Relaxed structures: Zr6RuBi2

One point defect at a time was put into Zr6RuBi2: Bi vacancy; Zr-on-Bi antisite; Ru-on-Bi antisite. The perfect cell has 27 atoms. Its lattice was held, and the atoms relaxed.

Zr6RuBi2 (P31m), relaxed in r2SCAN:
{"group": "P31m", "cell": {"a": 7.986, "c": 3.681}, "sites": [["Bi", "2b", "1/3", "2/3", 0.4999], ["Ru", "1a", 0, 0, 0.0001], ["Zr", "3c", 0, 0.3967, 0], ["Zr", "3c", 0, 0.7573, 0.5]]}

Zr6RuBi2 (started in P31m), relaxed in PBEsol:
{"group": "P-62m", "cell": {"a": 7.916, "c": 3.63}, "sites": [["Bi", "2d", "1/3", "2/3", 0.5], ["Ru", "1a", 0, 0, 0], ["Zr", "3f", 0, 0.3959, 0], ["Zr", "3g", 0, 0.7558, 0.5]]}

Zr6RuBi2 (P31m), relaxed in r2SCAN+SOC:
{"group": "P31m", "cell": {"a": 7.981, "c": 3.68}, "sites": [["Bi", "2b", "1/3", "2/3", 0.4999], ["Ru", "1a", 0, 0, 0.0001], ["Zr", "3c", 0, 0.3969, 0], ["Zr", "3c", 0, 0.7571, 0.5]]}

A neutral Bi vacancy in Zr6RuBi2 (P31m), 27-atom cell, relaxed in r2SCAN:
{"group": "R3", "cell": {"a": 13.832, "c": 11.043}, "sites": [["Bi", "3a", 0, 0, 0.488], ["Bi", "3a", 0, 0, 0.8419], ["Bi", "9b", 0.0004, 0.3352, 0.1667], ["Ru", "9b", 0.0121, 0.6741, 0.0007], ["Zr", "9b", 0.0794, 0.8269, 0.5051], ["Zr", "9b", 0.0795, 0.8279, 0.8279], ["Zr", "9b", 0.0798, 0.8326, 0.1671], ["Zr", "9b", 0.1986, 0.067, 0.6671], ["Zr", "9b", 0.1992, 0.4598, 0.9988], ["Zr", "9b", 0.1997, 0.4648, 0.6678]]}

A neutral Bi vacancy in Zr6RuBi2 (P31m), 27-atom cell, relaxed in PBEsol:
{"group": "R3", "cell": {"a": 13.711, "c": 10.891}, "sites": [["Bi", "3a", 0, 0, 0.1744], ["Bi", "3a", 0, 0, 0.8223], ["Bi", "9b", 0.0003, 0.3357, 0.5], ["Ru", "9b", 0.0064, 0.6708, 0.3337], ["Zr", "9b", 0.0796, 0.8281, 0.8363], ["Zr", "9b", 0.0805, 0.8341, 0.5001], ["Zr", "9b", 0.0806, 0.8291, 0.1639], ["Zr", "9b", 0.1992, 0.0684, 0.9998], ["Zr", "9b", 0.1997, 0.4612, 0.331], ["Zr", "9b", 0.2007, 0.465, 0.0029]]}

A neutral Bi vacancy in Zr6RuBi2 (P31m), 27-atom cell, relaxed in r2SCAN+SOC:
{"group": "R3", "cell": {"a": 13.824, "c": 11.039}, "sites": [["Bi", "3a", 0, 0, 0.1753], ["Bi", "3a", 0, 0, 0.8214], ["Bi", "9b", 0.0004, 0.3353, 0.5], ["Ru", "9b", 0.0111, 0.6735, 0.3339], ["Zr", "9b", 0.0794, 0.8271, 0.8381], ["Zr", "9b", 0.0797, 0.8281, 0.1618], ["Zr", "9b", 0.0799, 0.8326, 0.5003], ["Zr", "9b", 0.1986, 0.067, 0.0004], ["Zr", "9b", 0.1991, 0.4602, 0.3318], ["Zr", "9b", 0.1997, 0.4648, 0.0015]]}

A neutral Zr-on-Bi antisite in Zr6RuBi2 (P31m), 27-atom cell, relaxed in r2SCAN:
{"group": "R3", "cell": {"a": 13.832, "c": 11.043}, "sites": [["Bi", "3a", 0, 0, 0.4829], ["Bi", "3a", 0, 0, 0.847], ["Bi", "9b", 0.0051, 0.3341, 0.5], ["Ru", "9b", 0.0032, 0.6737, 0], ["Zr", "3a", 0, 0, 0.1724], ["Zr", "9b", 0.0793, 0.8294, 0.8276], ["Zr", "9b", 0.0795, 0.8268, 0.502], ["Zr", "9b", 0.0803, 0.5835, 0.8362], ["Zr", "9b", 0.1937, 0.0645, 0.6649], ["Zr", "9b", 0.1951, 0.4556, 0.9952], ["Zr", "9b", 0.1982, 0.4608, 0.6733]]}

A neutral Zr-on-Bi antisite in Zr6RuBi2 (P31m), 27-atom cell, relaxed in PBEsol:
{"group": "R3", "cell": {"a": 13.711, "c": 10.891}, "sites": [["Bi", "3a", 0, 0, 0.1792], ["Bi", "3a", 0, 0, 0.8165], ["Bi", "9b", 0.005, 0.3344, 0.8334], ["Ru", "9b", 0.0032, 0.6635, 0.9998], ["Zr", "3a", 0, 0, 0.5059], ["Zr", "9b", 0.0798, 0.8275, 0.835], ["Zr", "9b", 0.0799, 0.8303, 0.1613], ["Zr", "9b", 0.0811, 0.5827, 0.1696], ["Zr", "9b", 0.1944, 0.0657, 0.9982], ["Zr", "9b", 0.196, 0.4552, 0.3293], ["Zr", "9b", 0.1997, 0.4611, 0.0061]]}

A neutral Zr-on-Bi antisite in Zr6RuBi2 (P31m), 27-atom cell, relaxed in r2SCAN+SOC:
{"group": "R3", "cell": {"a": 13.824, "c": 11.039}, "sites": [["Bi", "3a", 0, 0, 0.1801], ["Bi", "3a", 0, 0, 0.8163], ["Bi", "9b", 0.0051, 0.3342, 0.8334], ["Ru", "9b", 0.0029, 0.6736, 0.3332], ["Zr", "3a", 0, 0, 0.5062], ["Zr", "9b", 0.0793, 0.8296, 0.161], ["Zr", "9b", 0.0795, 0.8268, 0.8352], ["Zr", "9b", 0.0804, 0.5834, 0.1694], ["Zr", "9b", 0.1937, 0.0645, 0.9982], ["Zr", "9b", 0.195, 0.4555, 0.3285], ["Zr", "9b", 0.1983, 0.461, 0.0068]]}

A neutral Ru-on-Bi antisite in Zr6RuBi2 (P31m), 27-atom cell, relaxed in r2SCAN:
{"group": "R3", "cell": {"a": 13.832, "c": 11.043}, "sites": [["Bi", "3a", 0, 0, 0.5033], ["Bi", "3a", 0, 0, 0.8466], ["Bi", "9b", 0.0082, 0.339, 0.1675], ["Ru", "3a", 0, 0, 0.1119], ["Ru", "9b", 0.0037, 0.6673, 0.0032], ["Zr", "9b", 0.0763, 0.8317, 0.1616], ["Zr", "9b", 0.0782, 0.8269, 0.5071], ["Zr", "9b", 0.0791, 0.5836, 0.5033], ["Zr", "9b", 0.1852, 0.0614, 0.3177], ["Zr", "9b", 0.1976, 0.4597, 0.675], ["Zr", "9b", 0.2002, 0.068, 0.6773]]}

A neutral Ru-on-Bi antisite in Zr6RuBi2 (P31m), 27-atom cell, relaxed in PBEsol:
{"group": "R3", "cell": {"a": 13.711, "c": 10.891}, "sites": [["Bi", "3a", 0, 0, 0.1792], ["Bi", "3a", 0, 0, 0.8371], ["Bi", "9b", 0.0079, 0.339, 0.5007], ["Ru", "3a", 0, 0, 0.4447], ["Ru", "9b", 0.0026, 0.668, 0.3365], ["Zr", "9b", 0.0766, 0.8339, 0.4968], ["Zr", "9b", 0.0782, 0.8275, 0.8389], ["Zr", "9b", 0.0797, 0.583, 0.8367], ["Zr", "9b", 0.1863, 0.0616, 0.6529], ["Zr", "9b", 0.1979, 0.4592, 0.0074], ["Zr", "9b", 0.2007, 0.0692, 0.0099]]}

A neutral Ru-on-Bi antisite in Zr6RuBi2 (P31m), 27-atom cell, relaxed in r2SCAN+SOC:
{"group": "R3", "cell": {"a": 13.824, "c": 11.039}, "sites": [["Bi", "3a", 0, 0, 0.18], ["Bi", "3a", 0, 0, 0.8368], ["Bi", "9b", 0.0081, 0.3389, 0.5008], ["Ru", "3a", 0, 0, 0.4466], ["Ru", "9b", 0.0043, 0.6672, 0.3363], ["Zr", "9b", 0.0767, 0.8316, 0.4947], ["Zr", "9b", 0.0785, 0.8271, 0.8409], ["Zr", "9b", 0.0792, 0.5838, 0.8362], ["Zr", "9b", 0.1848, 0.0615, 0.6507], ["Zr", "9b", 0.1978, 0.46, 0.0084], ["Zr", "9b", 0.2001, 0.0679, 0.0108]]}
